Relaxed structures: Ccce AuSn4(001) on P6/mmm La10Si8O3(10-10)

4 cells of AuSn4(001) on 3 of La10Si8O3(10-10), with [310] along [1-210]; the film is strained by +4.1% and −4.7% in the plane and +0.4% along its normal. The learned potential PET-MAD placed the film on the substrate, for up to three pairs of terminations. DFT then relaxed up to 6 Å on each side of the interface, with the rest of the substrate held and the rest of the film rigid, and the same atoms of each slab alone.

The interface (16 Au, 60 La, 18 O, 48 Si and 64 Sn atoms), relaxed in r2SCAN+rVV10:
206
Lattice="0 10.943 0 -13.9877 0 0 0 0 44.8" pbc="T T F"
La -11.656 5.473 7.023
La -6.993 5.473 7.023
La -2.331 5.473 7.023
Si -11.659 2.28 7.142
Si -6.997 2.28 7.142
Si -2.334 2.28 7.142
Si -11.657 8.652 7.136
Si -6.995 8.652 7.136
Si -2.332 8.652 7.136
La -9.326 0.001 7.249
La -4.663 0.001 7.249
La -0.001 0.001 7.249
O -9.331 5.468 7.6
O -4.669 5.468 7.6
O -0.006 5.468 7.6
La -13.986 3.479 9.07
La -9.323 3.479 9.07
La -4.661 3.479 9.07
La -9.326 7.466 9.076
La -4.663 7.466 9.076
La -0.001 7.466 9.076
Si -11.656 1.182 9.198
Si -6.993 1.182 9.198
Si -2.331 1.182 9.198
Si -11.658 9.749 9.191
Si -6.995 9.749 9.191
Si -2.333 9.749 9.191
Si -11.661 5.471 10.273
Si -6.999 5.471 10.273
Si -2.336 5.471 10.273
La -9.326 10.942 11.126
La -4.664 10.942 11.126
La -0.001 10.942 11.126
La -11.656 2.736 11.883
O -9.325 2.736 11.883
La -6.994 2.736 11.883
O -4.663 2.736 11.883
La -2.331 2.736 11.883
O 0 2.736 11.883
La -11.656 8.207 11.883
O -9.325 8.207 11.883
La -6.994 8.207 11.883
O -4.663 8.207 11.883
La -2.331 8.207 11.883
O 0 8.207 11.883
La -9.325 5.471 12.64
La -4.663 5.471 12.64
La 0 5.471 12.64
Si -11.656 0 13.463
Si -6.994 0 13.463
Si -2.331 0 13.463
La -9.325 2.023 14.631
La -4.663 2.023 14.631
La 0 2.023 14.631
Si -11.656 4.281 14.56
Si -6.994 4.281 14.56
Si -2.331 4.281 14.56
Si -11.656 6.662 14.56
Si -6.994 6.662 14.56
Si -2.331 6.662 14.56
La -9.325 8.92 14.631
La -4.663 8.92 14.631
La 0 8.92 14.631
La -11.656 0 16.622
O -9.325 0 16.622
La -6.994 0 16.622
O -4.663 0 16.622
La -2.331 0 16.622
O 0 0 16.622
Si -11.656 3.091 16.622
Si -6.994 3.091 16.622
Si -2.331 3.091 16.622
La -9.325 5.471 16.622
La -4.663 5.471 16.622
La 0 5.471 16.622
Si -11.656 7.852 16.622
Si -6.994 7.852 16.622
Si -2.331 7.852 16.622
La -9.325 2.023 18.612
La -4.663 2.023 18.612
La 0 2.023 18.612
La -9.325 8.92 18.612
La -4.663 8.92 18.612
La 0 8.92 18.612
Si -11.656 4.281 18.683
Si -6.994 4.281 18.683
Si -2.331 4.281 18.683
Si -11.656 6.662 18.683
Si -6.994 6.662 18.683
Si -2.331 6.662 18.683
Si -11.669 0.041 19.745
Si -2.353 0.001 19.759
Si -6.968 10.902 19.758
La -4.664 5.483 20.547
La -13.981 5.385 20.605
La -9.326 5.419 20.587
O -4.686 2.705 20.911
O -9.277 2.707 20.993
O -13.96 8.409 20.967
O -9.355 8.358 20.976
O -0.02 2.827 21.233
O -4.658 8.069 21.283
La -11.608 2.809 21.412
La -11.671 8.042 21.443
La -7.068 8.04 21.44
La -2.241 8.073 21.43
La -6.951 2.866 21.491
La -2.431 2.879 21.498
La -4.676 10.847 22.036
La -9.314 10.88 22.003
La -0.034 10.927 22.056
Si -11.518 5.452 23.14
Si -2.127 5.51 23.106
Si -7.156 5.447 23.17
Si -7.002 1.115 23.808
Si -11.662 9.695 23.804
Si -11.662 1.129 23.85
Si -2.474 1.142 23.869
Si -6.954 9.661 23.977
Si -2.338 9.681 23.994
La -4.634 7.436 24.112
La -13.91 3.34 24.169
La -9.455 3.241 24.491
La -9.371 7.582 24.64
La -13.979 7.751 24.86
La -4.717 2.883 25.173
Sn -0.531 0.268 25.61
Sn -4.519 10.426 25.61
Sn -7.406 5.247 25.943
Sn -1.868 5.164 25.855
Sn -11.813 5.463 25.864
Sn -8.105 0.196 26.087
Sn -10.996 10.745 26.179
Sn -4.688 5.704 26.723
Au -1.213 2.682 27.098
Au -11.46 7.986 27.143
Au -7.84 2.804 27.255
Au -4.449 8.31 27.398
Sn -12.554 1.738 28.011
Sn -10.421 3.818 27.969
Sn -8.899 7.066 28.04
Sn -5.51 1.435 28.109
Sn -1.92 7.168 28.093
Sn -13.851 9.298 28.052
Sn -6.958 9.296 28.142
Sn -3.539 3.604 28.462
Sn -0.247 4.385 29.229
Sn -1.651 1.031 29.328
Sn -10.676 9.808 29.28
Sn -8.707 1.092 29.363
Sn -7.217 4.451 29.434
Sn -12.221 6.481 29.393
Sn -3.693 9.95 29.414
Sn -5.169 6.515 29.549
Au -13.116 0.024 30.279
Au -9.713 5.486 30.294
Au -6.238 0.021 30.407
Au -2.619 5.514 30.381
Sn -12.997 2.638 31.475
Sn -6.003 2.638 31.475
Sn -9.886 2.88 31.485
Sn -2.893 2.88 31.485
Sn -9.5 8.109 31.475
Sn -2.506 8.109 31.475
Sn -13.383 8.352 31.485
Sn -6.389 8.352 31.485
Sn -8.14 0.144 32.532
Sn -1.146 0.144 32.532
Sn -7.753 5.372 32.531
Sn -0.759 5.372 32.531
Sn -11.636 5.615 32.532
Sn -4.643 5.615 32.532
Sn -11.25 10.844 32.531
Sn -4.256 10.844 32.531
Au -7.947 2.758 33.653
Au -0.953 2.758 33.653
Au -11.444 8.229 33.653
Au -4.45 8.229 33.653
Sn -12.491 1.782 34.607
Sn -5.497 1.782 34.607
Sn -10.396 3.727 34.633
Sn -3.402 3.727 34.633
Sn -8.994 7.254 34.607
Sn -2 7.254 34.607
Sn -13.892 9.199 34.633
Sn -6.899 9.199 34.633
Sn -8.711 1.149 35.971
Sn -1.717 1.149 35.971
Sn -7.168 4.389 35.955
Sn -0.174 4.389 35.955
Sn -12.208 6.62 35.971
Sn -5.214 6.62 35.971
Sn -10.665 9.861 35.955
Sn -3.671 9.861 35.955
Au -13.184 0.029 36.601
Au -6.191 0.029 36.601
Au -9.688 5.5 36.601
Au -2.694 5.5 36.601
Sn -12.922 2.436 37.789
Sn -5.928 2.436 37.789
Sn -9.92 3.106 37.832
Sn -2.927 3.106 37.832
Sn -9.425 7.908 37.789
Sn -2.432 7.908 37.789
Sn -13.417 8.578 37.832
Sn -6.423 8.578 37.832

The strained slab of Ccce AuSn4(001) alone (16 Au and 64 Sn atoms), relaxed in r2SCAN+rVV10:
80
Lattice="0 10.943 0 -13.9877 0 0 0 0 25.6" pbc="T T F"
Sn -0.09 0.579 6.801
Sn -5.258 10.427 6.8
Sn -1.124 5.094 6.916
Sn -4.221 5.913 6.914
Sn -8.166 0.393 7.037
Sn -11.171 10.611 7.036
Sn -7.194 5.15 7.317
Sn -12.137 5.856 7.313
Au -0.89 2.736 8.246
Au -4.456 8.27 8.244
Au -7.861 2.739 8.33
Au -11.472 8.265 8.33
Sn -10.333 4.003 8.85
Sn -9.001 7.003 8.853
Sn -5.384 1.53 8.957
Sn -3.424 3.871 9.008
Sn -1.923 7.135 9.009
Sn -13.949 9.475 8.956
Sn -12.277 1.681 9.117
Sn -7.056 9.324 9.117
Sn -1.615 1.026 10.249
Sn -0.252 4.53 10.235
Sn -5.096 6.473 10.232
Sn -3.729 9.978 10.248
Sn -8.573 0.978 10.3
Sn -10.759 10.028 10.297
Sn -7.206 4.486 10.377
Sn -12.13 6.517 10.375
Au -9.668 5.5 11.302
Au -13.192 0.023 11.366
Au -6.141 0.033 11.365
Au -2.674 5.5 11.359
Sn -12.968 2.643 12.408
Sn -5.974 2.643 12.408
Sn -9.858 2.885 12.417
Sn -2.864 2.885 12.417
Sn -9.471 8.115 12.408
Sn -2.477 8.115 12.408
Sn -13.354 8.357 12.417
Sn -6.361 8.357 12.417
Sn -8.111 0.149 13.464
Sn -1.117 0.149 13.464
Sn -7.724 5.378 13.463
Sn -0.73 5.378 13.463
Sn -11.608 5.621 13.464
Sn -4.614 5.621 13.464
Sn -11.221 10.849 13.463
Sn -4.227 10.849 13.463
Au -7.918 2.763 14.586
Au -0.924 2.763 14.586
Au -11.415 8.235 14.586
Au -4.421 8.235 14.586
Sn -12.462 1.788 15.54
Sn -5.468 1.788 15.54
Sn -8.965 7.259 15.54
Sn -1.971 7.259 15.54
Sn -10.367 3.733 15.566
Sn -3.373 3.733 15.566
Sn -13.864 9.204 15.566
Sn -6.87 9.204 15.566
Sn -8.682 1.154 16.903
Sn -1.688 1.154 16.903
Sn -7.139 4.394 16.887
Sn -0.146 4.394 16.887
Sn -12.179 6.626 16.903
Sn -5.185 6.626 16.903
Sn -10.636 9.866 16.887
Sn -3.643 9.866 16.887
Au -13.156 0.034 17.534
Au -6.162 0.034 17.534
Au -9.659 5.506 17.534
Au -2.665 5.506 17.534
Sn -12.893 2.442 18.721
Sn -5.9 2.442 18.721
Sn -9.397 7.913 18.721
Sn -2.403 7.913 18.721
Sn -9.892 3.111 18.764
Sn -2.898 3.111 18.764
Sn -13.388 8.583 18.764
Sn -6.395 8.583 18.764

The interface (16 Au, 60 La, 18 O, 48 Si and 64 Sn atoms), relaxed in r2SCAN+rVV10:
206
Lattice="0 10.943 0 -13.9877 0 0 0 0 46.08" pbc="T T F"
La -11.652 8.602 7.017
La -6.989 8.602 7.017
La -2.327 8.602 7.017
O -13.982 8.011 7.189
O -9.319 8.011 7.189
O -4.657 8.011 7.189
La -13.982 5.757 7.798
La -9.319 5.757 7.798
La -4.657 5.757 7.798
Si -11.665 0.007 8.713
Si -7.002 0.007 8.713
Si -2.34 0.007 8.713
Si -11.654 4.306 9.421
Si -6.992 4.306 9.421
Si -2.329 4.306 9.421
La -9.326 1.981 9.59
La -4.663 1.981 9.59
La -0.001 1.981 9.59
Si -11.651 6.714 9.554
Si -6.988 6.714 9.554
Si -2.326 6.714 9.554
La -13.986 8.977 9.742
La -9.323 8.977 9.742
La -4.661 8.977 9.742
Si -11.656 3.156 11.556
Si -6.994 3.156 11.556
Si -2.331 3.156 11.556
La -9.324 5.479 11.614
La -4.662 5.479 11.614
La 0.001 5.479 11.614
La -11.659 0.04 11.732
La -6.997 0.04 11.732
La -2.334 0.04 11.732
O -9.326 0.056 11.746
O -4.663 0.056 11.746
O -0.001 0.056 11.746
Si -11.655 7.87 11.661
Si -6.993 7.87 11.661
Si -2.33 7.87 11.661
La -9.325 2.023 13.619
La -4.663 2.023 13.619
La 0 2.023 13.619
La -9.325 8.92 13.619
La -4.663 8.92 13.619
La 0 8.92 13.619
Si -11.656 4.281 13.69
Si -6.994 4.281 13.69
Si -2.331 4.281 13.69
Si -11.656 6.662 13.69
Si -6.994 6.662 13.69
Si -2.331 6.662 13.69
Si -11.656 0 14.787
Si -6.994 0 14.787
Si -2.331 0 14.787
La -9.325 5.471 15.61
La -4.663 5.471 15.61
La 0 5.471 15.61
La -11.656 2.736 16.367
O -9.325 2.736 16.367
La -6.994 2.736 16.367
O -4.663 2.736 16.367
La -2.331 2.736 16.367
O 0 2.736 16.367
La -11.656 8.207 16.367
O -9.325 8.207 16.367
La -6.994 8.207 16.367
O -4.663 8.207 16.367
La -2.331 8.207 16.367
O 0 8.207 16.367
La -9.325 0 17.123
La -4.663 0 17.123
La 0 0 17.123
Si -11.656 5.471 17.946
Si -6.994 5.471 17.946
Si -2.331 5.471 17.946
Si -11.656 1.19 19.043
Si -6.994 1.19 19.043
Si -2.331 1.19 19.043
Si -11.656 9.752 19.043
Si -6.994 9.752 19.043
Si -2.331 9.752 19.043
La -9.325 3.448 19.114
La -4.663 3.448 19.114
La 0 3.448 19.114
La -9.325 7.495 19.114
La -4.663 7.495 19.114
La 0 7.495 19.114
O -4.669 5.415 20.65
O -13.975 5.539 20.718
O -9.331 5.572 20.836
La -2.34 5.466 21.05
La -9.333 0.003 21.132
La -4.666 0.013 21.112
Si -11.663 2.365 21.11
Si -7.007 2.379 21.084
Si -2.316 2.4 21.065
La -6.976 5.485 21.117
Si -11.652 8.583 21.135
Si -6.96 8.577 21.146
Si -2.361 8.576 21.14
La -0.008 10.942 21.143
La -11.668 5.473 21.151
Si -6.984 1.192 23.133
Si -2.313 1.216 23.095
Si -11.734 1.155 23.167
La -13.977 3.382 23.238
La -9.333 3.419 23.187
La -4.676 3.44 23.16
La -13.979 7.521 23.15
La -9.315 7.524 23.165
Si -11.691 9.712 23.242
Si -6.985 9.75 23.223
Si -2.345 9.78 23.19
La -4.651 7.576 23.426
Si -2.365 5.509 23.94
Si -6.967 5.504 24.083
Si -11.715 5.479 24.209
La -9.339 0.119 24.87
La -4.575 0.28 24.917
La -0.2 0.194 25.161
O -9.34 2.451 25.245
O -0.102 2.537 25.435
O -4.623 2.651 25.351
Sn -1.687 7.08 25.937
La -2.35 3.344 26.112
La -11.564 2.919 26.223
La -7.025 2.928 26.209
Sn -12.95 6.066 26.637
Sn -6.587 6.245 26.631
Sn -9.321 5.333 27.27
Sn -11.927 10.633 27.398
Sn -2.71 0.262 27.626
Sn -5.919 0.025 27.737
Sn -9.126 0.468 27.949
Sn -3.367 7.123 28.271
Au -5.891 8.286 28.321
Au -12.699 8.22 28.387
Au -9.128 3.009 28.823
Au -2.198 2.626 28.976
Sn -4.419 4.416 28.997
Sn -13.648 1.491 29.21
Sn -1.318 9.183 29.224
Sn -10.334 7.103 29.341
Sn -11.836 3.926 29.438
Sn -8.258 9.205 29.546
Sn -6.467 2.148 29.726
Sn -13.535 6.613 30.499
Sn -6.291 6.639 30.573
Sn -5.196 9.797 30.612
Sn -12.039 9.927 30.558
Sn -9.956 1.053 30.747
Sn -1.59 4.556 30.711
Sn -8.533 4.79 30.749
Sn -3.082 0.774 30.775
Au -0.508 10.865 31.593
Au -4.074 5.394 31.731
Au -11.151 5.476 31.681
Au -7.558 10.871 31.748
Sn -7.378 2.556 32.762
Sn -0.384 2.556 32.762
Sn -11.261 2.798 32.771
Sn -4.268 2.798 32.771
Sn -10.875 8.028 32.762
Sn -3.881 8.028 32.762
Sn -7.764 8.27 32.771
Sn -0.771 8.27 32.771
Sn -9.515 0.062 33.819
Sn -2.521 0.062 33.819
Sn -9.128 5.29 33.818
Sn -2.134 5.29 33.818
Sn -13.011 5.534 33.819
Sn -6.018 5.534 33.819
Sn -12.625 10.762 33.818
Sn -5.631 10.762 33.818
Au -9.322 2.676 34.94
Au -2.328 2.676 34.94
Au -12.819 8.148 34.94
Au -5.825 8.148 34.94
Sn -13.865 1.701 35.894
Sn -6.872 1.701 35.894
Sn -11.77 3.646 35.92
Sn -4.777 3.646 35.92
Sn -10.369 7.172 35.894
Sn -3.375 7.172 35.894
Sn -8.274 9.117 35.92
Sn -1.28 9.117 35.92
Sn -8.543 4.308 37.242
Sn -1.549 4.308 37.242
Sn -12.04 9.779 37.242
Sn -5.046 9.779 37.242
Sn -10.086 1.067 37.258
Sn -3.092 1.067 37.258
Sn -13.583 6.539 37.258
Sn -6.589 6.539 37.258
Au -11.063 5.418 37.888
Au -4.069 5.418 37.888
Au -7.566 10.89 37.888
Au -0.572 10.89 37.888
Sn -7.303 2.355 39.076
Sn -0.31 2.355 39.076
Sn -11.295 3.024 39.118
Sn -4.301 3.024 39.118
Sn -10.8 7.826 39.076
Sn -3.807 7.826 39.076
Sn -7.798 8.496 39.118
Sn -0.805 8.496 39.118

The interface (16 Au, 60 La, 18 O, 48 Si and 64 Sn atoms), relaxed in r2SCAN+rVV10:
206
Lattice="0 10.943 0 -13.9877 0 0 0 0 44.8" pbc="T T F"
Si -11.664 1.174 7.089
Si -7.001 1.174 7.089
Si -2.339 1.174 7.089
La -9.328 3.403 7.14
La -4.665 3.403 7.14
La -0.003 3.403 7.14
La -13.981 7.531 7.126
La -9.319 7.531 7.126
La -4.656 7.531 7.126
Si -11.661 9.74 7.07
Si -6.998 9.74 7.07
Si -2.336 9.74 7.07
Si -11.668 5.46 7.981
Si -7.005 5.46 7.981
Si -2.343 5.46 7.981
La -9.329 10.933 8.762
La -4.666 10.933 8.762
La -0.004 10.933 8.762
O -9.329 2.969 9.481
O -4.667 2.969 9.481
O -0.004 2.969 9.481
O -9.325 7.975 9.467
O -4.663 7.975 9.467
O 0 7.975 9.467
La -11.663 2.675 9.763
La -7.001 2.675 9.763
La -2.338 2.675 9.763
La -11.658 8.261 9.758
La -6.996 8.261 9.758
La -2.333 8.261 9.758
La -9.327 5.471 10.44
La -4.664 5.471 10.44
La -0.002 5.471 10.44
Si -11.664 10.94 11.314
Si -7.002 10.94 11.314
Si -2.339 10.94 11.314
Si -11.656 4.281 12.406
Si -6.994 4.281 12.406
Si -2.331 4.281 12.406
Si -11.656 6.662 12.406
Si -6.994 6.662 12.406
Si -2.331 6.662 12.406
La -9.325 2.023 12.477
La -4.663 2.023 12.477
La 0 2.023 12.477
La -9.325 8.92 12.477
La -4.663 8.92 12.477
La 0 8.92 12.477
La -11.656 0 14.468
O -9.325 0 14.468
La -6.994 0 14.468
O -4.663 0 14.468
La -2.331 0 14.468
O 0 0 14.468
Si -11.656 3.091 14.468
Si -6.994 3.091 14.468
Si -2.331 3.091 14.468
La -9.325 5.471 14.468
La -4.663 5.471 14.468
La 0 5.471 14.468
Si -11.656 7.852 14.468
Si -6.994 7.852 14.468
Si -2.331 7.852 14.468
La -9.325 2.023 16.459
La -4.663 2.023 16.459
La 0 2.023 16.459
Si -11.656 4.281 16.53
Si -6.994 4.281 16.53
Si -2.331 4.281 16.53
Si -11.656 6.662 16.53
Si -6.994 6.662 16.53
Si -2.331 6.662 16.53
La -9.325 8.92 16.459
La -4.663 8.92 16.459
La 0 8.92 16.459
Si -11.656 0 17.627
Si -6.994 0 17.627
Si -2.331 0 17.627
La -9.325 5.471 18.45
La -4.663 5.471 18.45
La 0 5.471 18.45
La -11.656 2.736 19.206
O -9.325 2.736 19.206
La -6.994 2.736 19.206
O -4.663 2.736 19.206
La -2.331 2.736 19.206
O 0 2.736 19.206
La -11.656 8.207 19.206
O -9.325 8.207 19.206
La -6.994 8.207 19.206
O -4.663 8.207 19.206
La -2.331 8.207 19.206
O 0 8.207 19.206
La -13.966 0.009 19.985
La -9.33 0.04 20.025
La -4.671 0.005 19.955
Si -11.644 5.464 20.716
Si -2.346 5.469 20.687
Si -6.995 5.468 20.752
Si -7.018 1.208 21.934
Si -2.287 1.172 21.89
La -0.062 7.382 21.94
Si -2.286 9.75 21.906
Si -11.626 9.811 21.865
Si -7.044 9.803 21.871
Si -11.673 1.207 21.966
La -4.625 3.565 21.973
La -0.054 3.585 21.954
La -4.626 7.399 21.969
La -9.35 7.352 22.148
La -9.355 3.623 22.171
O -0.064 5.488 23.349
O -4.595 5.486 23.387
O -9.254 5.489 23.485
Si -11.93 8.482 23.75
La -4.619 10.927 23.754
Si -2.333 2.392 23.92
Si -11.957 2.512 23.901
Si -2.35 8.546 23.95
Si -6.772 8.597 23.885
Si -6.75 2.401 23.967
La -13.986 10.877 24.029
La -9.399 10.895 24.115
La -6.826 5.499 24.285
La -2.365 5.477 24.351
La -12.013 5.511 24.548
Sn -4.421 2.532 25.709
Sn -0.33 2.879 25.681
Sn -0.315 8.016 25.824
Sn -4.486 8.404 25.762
Sn -10.953 8.5 26.138
Sn -10.773 2.393 26.198
Sn -8.004 2.955 26.223
Sn -7.985 8.063 26.162
Au -4.244 0.003 27.04
Au -0.498 5.434 27.018
Au -11.114 10.917 27.329
Au -7.666 5.502 27.358
Sn -3.007 6.66 27.879
Sn -1.75 9.773 27.873
Sn -13.679 1.023 28.026
Sn -5.1 4.468 28.042
Sn -6.605 1.169 28.076
Sn -12.118 4.307 28.1
Sn -10.149 6.464 28.258
Sn -8.572 9.978 28.28
Sn -3.379 1.631 29.206
Sn -1.437 3.834 29.184
Sn -13.926 7.111 29.305
Sn -4.834 9.335 29.308
Sn -8.353 3.734 29.444
Sn -6.845 7.223 29.378
Sn -11.909 9.215 29.356
Sn -10.479 1.698 29.452
Au -12.997 2.743 30.308
Au -5.819 2.72 30.321
Au -2.386 8.207 30.3
Au -9.386 8.21 30.364
Sn -12.689 5.346 31.447
Sn -5.695 5.346 31.447
Sn -9.192 10.818 31.447
Sn -2.198 10.818 31.447
Sn -13.076 0.117 31.456
Sn -6.082 0.117 31.456
Sn -9.579 5.589 31.456
Sn -2.585 5.589 31.456
Sn -10.942 2.609 32.502
Sn -3.948 2.609 32.502
Sn -7.832 2.852 32.503
Sn -0.838 2.852 32.503
Sn -7.445 8.081 32.502
Sn -0.451 8.081 32.502
Sn -11.329 8.324 32.503
Sn -4.335 8.324 32.503
Au -7.639 5.466 33.625
Au -0.645 5.466 33.625
Au -11.136 10.938 33.625
Au -4.142 10.938 33.625
Sn -13.585 0.964 34.605
Sn -6.591 0.964 34.605
Sn -12.183 4.491 34.578
Sn -5.189 4.491 34.578
Sn -10.088 6.436 34.605
Sn -3.094 6.436 34.605
Sn -8.686 9.962 34.578
Sn -1.692 9.962 34.578
Sn -10.358 1.626 35.926
Sn -3.364 1.626 35.926
Sn -8.403 3.857 35.942
Sn -1.41 3.857 35.942
Sn -13.855 7.098 35.926
Sn -6.861 7.098 35.926
Sn -11.9 9.329 35.942
Sn -4.907 9.329 35.942
Au -12.877 2.737 36.573
Au -5.883 2.737 36.573
Au -9.38 8.209 36.573
Au -2.386 8.209 36.573
Sn -13.11 0.343 37.803
Sn -6.116 0.343 37.803
Sn -12.615 5.145 37.76
Sn -5.621 5.145 37.76
Sn -9.613 5.815 37.803
Sn -2.619 5.815 37.803
Sn -9.118 10.616 37.76
Sn -2.124 10.616 37.76
